Relaxed crystal structures

CrTi2O6 (C2/m), relaxed in r2SCAN+U:
{"group": "C2/m", "cell": {"a": 14.008, "b": 2.966, "c": 4.611, "beta": 94.06}, "sites": [["Cr", "2a", 0, 0, 0], ["Ti", "4i", 0.6566, 0, 0.5407], ["O", "4i", 0.0938, 0, 0.3073], ["O", "4i", 0.2272, 0, 0.7079], ["O", "4i", 0.5632, 0, 0.8206]]}

CrTiO4 (Cmmm), relaxed in r2SCAN+U:
{"group": "Cmmm", "cell": {"a": 6.402, "b": 6.436, "c": 2.93}, "sites": [["Cr", "2a", 0, 0, 0], ["Ti", "2c", 0.5, 0, 0.5], ["O", "4g", 0.3022, 0, 0], ["O", "4j", 0, 0.1902, 0.5]]}

CrTi2O6 (P-1), relaxed in r2SCAN+U:
{"group": "P-1", "cell": {"a": 2.952, "b": 4.616, "c": 7.189, "alpha": 91.16, "beta": 78.72, "gamma": 89.08}, "sites": [["Cr", "1a", 0, 0, 0], ["Ti", "2i", 0.338, 0.5129, 0.3141], ["O", "2i", 0.9007, 0.2971, 0.1946], ["O", "2i", 0.7713, 0.703, 0.4454], ["O", "2i", 0.426, 0.8128, 0.1204]]}
